Tetragonal Cs2TeF4Cl2 from first principles

Cs2TeF4Cl2 was modelled from Cs2SeF4Cl2 (I4/m; itself a constructed crystal) by replacing Se by Te.

Method
r2SCAN: meta-GGA DFT (our DFT code), gave the structure
HSE06: hybrid DFT (our DFT code), at the r2SCAN geometry
PBEsol: plane-wave DFT (our DFT code), relaxed for itself
Hartree-Fock+SOC: Hartree-Fock theory (our DFT code), at the r2SCAN geometry

Computing times, on virtual CPUs of a shared AMD EPYC server
Method | k-points | One run
r2SCAN (our DFT code) | 5×5×5 | 37 s on 1 CPU
PBEsol (our DFT code) | 5×5×5 | 31 s on 1 CPU
r2SCAN+D4 (our DFT code) | 5×5×5 | 18 s on 1 CPU
TPSS (VASP) | 5×5×5 | not given
HSE06 (our DFT code) | 3×3×3 | 42 s on 1 CPU
Hartree-Fock+SOC (our DFT code) | 3×3×3 | 5.1 min on 4 CPUs
One run is the wall time to compute the 9-atom cell from scratch, at fixed geometry with those k-points, plus any analysis of its bands, orbitals and charges, which differs between methods.

Hartree-Fock is exact exchange with no correlation, and so no screening. Hartree-Fock typically makes a semiconductor's gap 5.9 eV too wide.

Structure
The crystal is tetragonal (I4/mmm). Its primitive cell in fractional coordinates:
a, b, c = 7.267, 7.267, 7.267 Å; α, β, γ = 118.05°, 118.05°, 93.41°
F 0.2755 0 0.2755
F 0.7245 0 0.7245
F 0 0.2755 0.2755
F 0 0.7245 0.7245
Cl 0.7381 0.7381 0
Cl 0.2619 0.2619 0
Te 0 0 0
Cs 0.25 0.75 0.5
Cs 0.75 0.25 0.5

Cs has 4 F at 3.00 Å; Te has 2 Cl at 2.61 and 4 F at 2.06 Å.

Stability
At 0 K, r2SCAN finds a vibration that is very soft or unstable, though PBEsol finds no imaginary vibration at the zone centre.

Properties
Property | Method and value
Band gap (eV) | r2SCAN gives 3.41, HSE06 gives 4.09, PBEsol gives 3.24, Hartree-Fock+SOC gives 9.97
Formation energy (eV/atom) | r2SCAN gives −2.244, PBEsol gives −2.127
Volume per atom (Å³) | r2SCAN gives 30.98, PBEsol gives 30.40
Mean static permittivity | PBEsol gives 6.4
Bulk modulus (GPa) | PBEsol gives 12
Harmonic-mean hole mass (m_e) | r2SCAN gives 2.77, PBEsol gives 2.59
Long-wavelength refractive index | r2SCAN gives 1.52, PBEsol gives 1.55
Shear modulus (GPa) | PBEsol gives 3

In r2SCAN the gap is direct; the valence edge is mainly Cl p, F p and Te s; the conduction edge is mainly Te p and Cl p.